Relaxed structures: Fm-3m LiCl(100) on Fm-3m Rb2TeCl6(111)

10 cells of LiCl(100) on 3 of Rb2TeCl6(111), with [01-1] along [10-1]; the film is strained by +3.7% and −0.2% in the plane and −1.0% along its normal. The learned potential PET-MAD placed the film on the substrate, for up to three pairs of terminations. DFT then relaxed up to 6 Å on each side of the interface, with the rest of the substrate held and the rest of the film rigid, and the same atoms of each slab alone.

The interface (152 Cl, 80 Li, 24 Rb and 12 Te atoms), relaxed in r2SCAN+rVV10:
268
Lattice="7.1728 0 0 -3.5864 18.6354 0 0 0 56" pbc="T T F"
Cl 1.83 1.064 7.376
Cl 5.35 1.055 7.382
Cl 3.591 4.108 7.366
Cl 1.764 7.267 7.382
Cl 5.416 7.276 7.376
Cl 0.005 10.32 7.366
Cl -1.823 13.479 7.382
Cl 1.83 13.488 7.376
Cl 3.591 16.532 7.366
Rb 0.005 4.142 7.647
Rb 3.591 10.353 7.647
Rb 0.005 16.565 7.647
Te 0.007 0.001 8.785
Te 3.593 6.212 8.785
Te 0.007 12.424 8.785
Cl 0.004 2.054 10.317
Cl 1.812 5.183 10.316
Cl 5.373 5.184 10.318
Cl 3.59 8.266 10.317
Cl -1.775 11.395 10.316
Cl 1.786 11.396 10.318
Cl 0.004 14.478 10.317
Cl -1.8 17.608 10.318
Cl 1.812 17.607 10.316
Rb 3.587 2.071 10.361
Rb 0.001 8.282 10.361
Rb 3.587 14.494 10.361
Rb 0 0 13.261
Cl 1.79 3.108 13.258
Cl 5.383 3.108 13.258
Cl 0 6.208 13.258
Rb 3.586 6.212 13.261
Cl 1.796 9.319 13.258
Cl 5.376 9.319 13.258
Rb 0 12.424 13.261
Cl 3.586 12.42 13.258
Cl -1.79 15.531 13.258
Cl 1.79 15.531 13.258
Cl 0 18.632 13.258
Te 3.586 2.071 14.725
Te 0 8.282 14.725
Te 3.586 14.494 14.725
Cl 1.79 1.034 16.191
Cl 5.383 1.034 16.191
Rb 0 4.141 16.189
Cl 3.586 4.145 16.191
Cl 1.796 7.245 16.191
Cl 5.376 7.245 16.191
Cl 0 10.357 16.191
Rb 3.586 10.353 16.189
Cl -1.79 13.457 16.191
Cl 1.79 13.457 16.191
Rb 0 16.565 16.189
Cl 3.586 16.569 16.191
Cl 0 2.067 19.115
Rb 3.586 2.071 19.117
Cl 1.796 5.178 19.115
Cl 5.376 5.178 19.115
Rb 0 8.282 19.117
Cl 3.586 8.279 19.115
Cl -1.79 11.39 19.115
Cl 1.79 11.39 19.115
Cl 0 14.491 19.115
Rb 3.586 14.494 19.117
Cl -1.796 17.602 19.115
Cl 1.796 17.602 19.115
Te 0 4.141 20.581
Te 3.586 10.353 20.581
Te 0 16.565 20.581
Rb 0 0 22.045
Cl 3.586 0.004 22.048
Cl 1.796 3.104 22.048
Cl 5.376 3.104 22.048
Cl 0 6.215 22.048
Rb 3.586 6.212 22.045
Cl -1.79 9.316 22.048
Cl 1.79 9.316 22.048
Rb 0 12.424 22.045
Cl 3.586 12.427 22.048
Cl -1.796 15.528 22.048
Cl 1.796 15.528 22.048
Cl 1.795 7.163 24.923
Cl 5.358 7.152 24.924
Cl -0.012 10.357 24.884
Rb 3.585 10.417 24.864
Cl -1.8 13.48 24.914
Cl 1.788 13.469 24.914
Rb -0.007 4.145 25.001
Rb -0.004 16.569 24.995
Cl 1.779 0.974 25.1
Cl 5.387 0.991 25.098
Cl 3.572 16.604 25.107
Cl 3.568 4.079 25.178
Te -0.009 12.432 26.411
Te 3.572 6.293 26.523
Te 7.164 0.02 26.63
Rb -0.017 8.377 27.566
Cl 3.582 8.527 27.62
Rb 3.574 14.455 27.673
Cl -1.847 11.415 27.827
Cl 1.817 11.405 27.831
Cl -0.003 14.517 27.804
Rb 3.584 2.129 27.877
Cl 0.005 2.242 27.893
Cl 5.411 5.447 28.09
Cl 1.721 5.461 28.085
Cl -1.769 17.577 28.081
Cl 1.732 17.597 28.073
Cl -0.041 8.043 30.834
Cl 3.547 0.612 30.916
Cl 3.55 4.147 30.945
Li 5.295 6.066 30.949
Cl 3.549 15.374 30.857
Li -1.83 17.352 30.935
Li 1.746 17.354 30.936
Cl -0.04 0.54 31.032
Cl -0.037 4.23 31.006
Li 1.803 6.06 30.951
Cl 3.545 7.968 31.001
Cl -0.037 11.746 31.021
Cl 3.55 11.73 30.988
Cl -0.038 15.481 31.024
Li -1.877 9.898 31.117
Li 1.795 9.904 31.12
Li 1.662 2.398 31.203
Li 5.432 2.405 31.213
Li -1.76 13.57 31.166
Li 1.677 13.572 31.161
Li -0.041 7.975 33.444
Li -0.041 0.496 33.504
Li 3.544 0.528 33.475
Li -0.039 4.3 33.493
Li 3.546 4.257 33.475
Cl 1.749 6.121 33.477
Cl 5.345 6.121 33.476
Li 3.545 7.96 33.465
Cl -1.827 9.844 33.523
Cl 1.748 9.844 33.524
Li -0.039 11.711 33.5
Li 3.547 11.73 33.489
Cl -1.84 13.593 33.544
Cl 1.762 13.594 33.543
Li -0.04 15.499 33.485
Li 3.546 15.463 33.461
Cl -1.838 17.31 33.485
Cl 1.757 17.31 33.486
Cl 1.757 2.393 33.563
Cl 5.336 2.393 33.566
Cl -0.04 0.535 36.024
Cl 3.547 0.535 36.024
Li 1.754 2.399 36.024
Li 5.34 2.399 36.024
Cl -0.04 4.262 36.024
Cl 3.547 4.262 36.024
Li 1.754 6.126 36.024
Li 5.34 6.126 36.024
Cl -0.04 7.989 36.024
Cl 3.547 7.989 36.024
Li -1.833 9.853 36.024
Li 1.754 9.853 36.024
Cl -0.04 11.716 36.024
Cl 3.547 11.716 36.024
Li -1.833 13.58 36.024
Li 1.754 13.58 36.024
Cl -0.04 15.444 36.024
Cl 3.547 15.444 36.024
Li -1.833 17.307 36.024
Li 1.754 17.307 36.024
Li -0.04 0.535 38.541
Li 3.547 0.535 38.541
Cl 1.754 2.399 38.541
Cl 5.34 2.399 38.541
Li -0.04 4.262 38.541
Li 3.547 4.262 38.541
Cl 1.754 6.126 38.541
Cl 5.34 6.126 38.541
Li -0.04 7.989 38.541
Li 3.547 7.989 38.541
Cl -1.833 9.853 38.541
Cl 1.754 9.853 38.541
Li -0.04 11.716 38.541
Li 3.547 11.716 38.541
Cl -1.833 13.58 38.541
Cl 1.754 13.58 38.541
Li -0.04 15.444 38.541
Li 3.547 15.444 38.541
Cl -1.833 17.307 38.541
Cl 1.754 17.307 38.541
Cl -0.04 0.535 41.057
Cl 3.547 0.535 41.057
Li 1.754 2.399 41.057
Li 5.34 2.399 41.057
Cl -0.04 4.262 41.057
Cl 3.547 4.262 41.057
Li 1.754 6.126 41.057
Li 5.34 6.126 41.057
Cl -0.04 7.989 41.057
Cl 3.547 7.989 41.057
Li -1.833 9.853 41.057
Li 1.754 9.853 41.057
Cl -0.04 11.716 41.057
Cl 3.547 11.716 41.057
Li -1.833 13.58 41.057
Li 1.754 13.58 41.057
Cl -0.04 15.444 41.057
Cl 3.547 15.444 41.057
Li -1.833 17.307 41.057
Li 1.754 17.307 41.057
Li -0.04 0.535 43.574
Li 3.547 0.535 43.574
Cl 1.754 2.399 43.574
Cl 5.34 2.399 43.574
Li -0.04 4.262 43.574
Li 3.547 4.262 43.574
Cl 1.754 6.126 43.574
Cl 5.34 6.126 43.574
Li -0.04 7.989 43.574
Li 3.547 7.989 43.574
Cl -1.833 9.853 43.574
Cl 1.754 9.853 43.574
Li -0.04 11.716 43.574
Li 3.547 11.716 43.574
Cl -1.833 13.58 43.574
Cl 1.754 13.58 43.574
Li -0.04 15.444 43.574
Li 3.547 15.444 43.574
Cl -1.833 17.307 43.574
Cl 1.754 17.307 43.574
Cl -0.04 0.532 46.062
Cl 3.546 0.532 46.062
Li 1.764 2.406 46.126
Li 5.351 2.406 46.126
Cl -0.04 4.259 46.062
Cl 3.546 4.259 46.062
Li 1.764 6.133 46.126
Li 5.351 6.133 46.126
Cl -0.04 7.986 46.062
Cl 3.546 7.986 46.062
Li -1.822 9.86 46.126
Li 1.764 9.86 46.126
Cl -0.04 11.713 46.062
Cl 3.546 11.713 46.062
Li -1.822 13.587 46.126
Li 1.764 13.587 46.126
Cl -0.04 15.44 46.062
Cl 3.546 15.44 46.062
Li -1.822 17.314 46.126
Li 1.764 17.314 46.126
Li -0.037 0.539 48.468
Li 3.55 0.539 48.468
Li -0.037 4.266 48.468
Li 3.55 4.266 48.468
Li -0.037 7.993 48.468
Li 3.55 7.993 48.468
Li -0.037 11.72 48.468
Li 3.55 11.72 48.468
Li -0.037 15.447 48.468
Li 3.55 15.447 48.468
Cl 1.756 2.396 48.642
Cl 5.343 2.396 48.642
Cl 1.756 6.123 48.642
Cl 5.343 6.123 48.642
Cl -1.83 9.85 48.642
Cl 1.756 9.85 48.642
Cl -1.83 13.577 48.642
Cl 1.756 13.577 48.642
Cl -1.83 17.304 48.642
Cl 1.756 17.304 48.642

The strained slab of Fm-3m LiCl(100) alone (80 Cl and 80 Li atoms), relaxed in r2SCAN+rVV10:
160
Lattice="7.1728 0 0 -3.5864 18.6354 0 0 0 30.72" pbc="T T F"
Cl -0.04 0.541 6.522
Cl 3.546 0.531 6.518
Cl -0.04 4.257 6.52
Cl 3.547 4.264 6.518
Cl -0.039 7.991 6.519
Cl 3.545 7.987 6.525
Cl -0.041 11.725 6.517
Cl 3.547 11.71 6.517
Cl -0.041 15.441 6.523
Cl 3.546 15.446 6.519
Li 1.723 2.404 6.702
Li 5.347 2.414 6.703
Li 1.765 6.13 6.699
Li 5.332 6.13 6.701
Li -1.85 9.864 6.701
Li 1.753 9.856 6.7
Li -1.818 13.585 6.701
Li 1.735 13.585 6.7
Li -1.833 17.311 6.699
Li 1.749 17.321 6.698
Li -0.045 0.536 9.028
Li 3.541 0.546 9.02
Li -0.041 4.275 9.031
Li 3.546 4.264 9.025
Li -0.038 7.999 9.019
Li 3.545 7.997 9.029
Li -0.047 11.722 9.029
Li 3.544 11.729 9.023
Li 3.541 15.444 9.018
Li -0.043 15.46 9.027
Cl 1.756 2.4 9.098
Cl 5.339 2.4 9.098
Cl 1.752 6.125 9.097
Cl 5.341 6.125 9.097
Cl -1.832 9.856 9.098
Cl 1.753 9.857 9.097
Cl -1.834 13.578 9.098
Cl 1.755 13.579 9.097
Cl -1.833 17.309 9.097
Cl 1.754 17.308 9.097
Cl -0.041 0.539 11.585
Cl 3.546 0.539 11.585
Li 1.753 2.402 11.585
Li 5.339 2.402 11.585
Cl -0.041 4.266 11.585
Cl 3.546 4.266 11.585
Li 1.753 6.129 11.585
Li 5.339 6.129 11.585
Cl -0.041 7.993 11.585
Cl 3.546 7.993 11.585
Li -1.834 9.856 11.585
Li 1.753 9.856 11.585
Cl -0.041 11.72 11.585
Cl 3.546 11.72 11.585
Li -1.834 13.584 11.585
Li 1.753 13.584 11.585
Cl -0.041 15.447 11.585
Cl 3.546 15.447 11.585
Li -1.834 17.311 11.585
Li 1.753 17.311 11.585
Li -0.041 0.539 14.102
Li 3.546 0.539 14.102
Cl 1.753 2.402 14.102
Cl 5.339 2.402 14.102
Li -0.041 4.266 14.102
Li 3.546 4.266 14.102
Cl 1.753 6.129 14.102
Cl 5.339 6.129 14.102
Li -0.041 7.993 14.102
Li 3.546 7.993 14.102
Cl -1.834 9.856 14.102
Cl 1.753 9.856 14.102
Li -0.041 11.72 14.102
Li 3.546 11.72 14.102
Cl -1.834 13.584 14.102
Cl 1.753 13.584 14.102
Li -0.041 15.447 14.102
Li 3.546 15.447 14.102
Cl -1.834 17.311 14.102
Cl 1.753 17.311 14.102
Cl -0.041 0.539 16.619
Cl 3.546 0.539 16.619
Li 1.753 2.402 16.619
Li 5.339 2.402 16.619
Cl -0.041 4.266 16.619
Cl 3.546 4.266 16.619
Li 1.753 6.129 16.619
Li 5.339 6.129 16.619
Cl -0.041 7.993 16.619
Cl 3.546 7.993 16.619
Li -1.834 9.856 16.619
Li 1.753 9.856 16.619
Cl -0.041 11.72 16.619
Cl 3.546 11.72 16.619
Li -1.834 13.584 16.619
Li 1.753 13.584 16.619
Cl -0.041 15.447 16.619
Cl 3.546 15.447 16.619
Li -1.834 17.311 16.619
Li 1.753 17.311 16.619
Li -0.041 0.539 19.136
Li 3.546 0.539 19.136
Cl 1.753 2.402 19.136
Cl 5.339 2.402 19.136
Li -0.041 4.266 19.136
Li 3.546 4.266 19.136
Cl 1.753 6.129 19.136
Cl 5.339 6.129 19.136
Li -0.041 7.993 19.136
Li 3.546 7.993 19.136
Cl -1.834 9.856 19.136
Cl 1.753 9.856 19.136
Li -0.041 11.72 19.136
Li 3.546 11.72 19.136
Cl -1.834 13.584 19.136
Cl 1.753 13.584 19.136
Li -0.041 15.447 19.136
Li 3.546 15.447 19.136
Cl -1.834 17.311 19.136
Cl 1.753 17.311 19.136
Cl -0.041 0.535 21.623
Cl 3.545 0.535 21.623
Cl -0.041 4.263 21.623
Cl 3.545 4.263 21.623
Cl -0.041 7.99 21.623
Cl 3.545 7.99 21.623
Cl -0.041 11.717 21.623
Cl 3.545 11.717 21.623
Cl -0.041 15.444 21.623
Cl 3.545 15.444 21.623
Li 1.763 2.409 21.688
Li 5.35 2.409 21.688
Li 1.763 6.137 21.688
Li 5.35 6.137 21.688
Li -1.823 9.864 21.688
Li 1.763 9.864 21.688
Li -1.823 13.591 21.688
Li 1.763 13.591 21.688
Li -1.823 17.318 21.688
Li 1.763 17.318 21.688
Li -0.038 0.543 24.03
Li 3.549 0.543 24.03
Li -0.038 4.27 24.03
Li 3.549 4.27 24.03
Li -0.038 7.997 24.03
Li 3.549 7.997 24.03
Li -0.038 11.724 24.03
Li 3.549 11.724 24.03
Li -0.038 15.451 24.03
Li 3.549 15.451 24.03
Cl 1.755 2.399 24.203
Cl 5.342 2.399 24.203
Cl 1.755 6.126 24.203
Cl 5.342 6.126 24.203
Cl -1.831 9.854 24.203
Cl 1.755 9.854 24.203
Cl -1.831 13.581 24.203
Cl 1.755 13.581 24.203
Cl -1.831 17.308 24.203
Cl 1.755 17.308 24.203
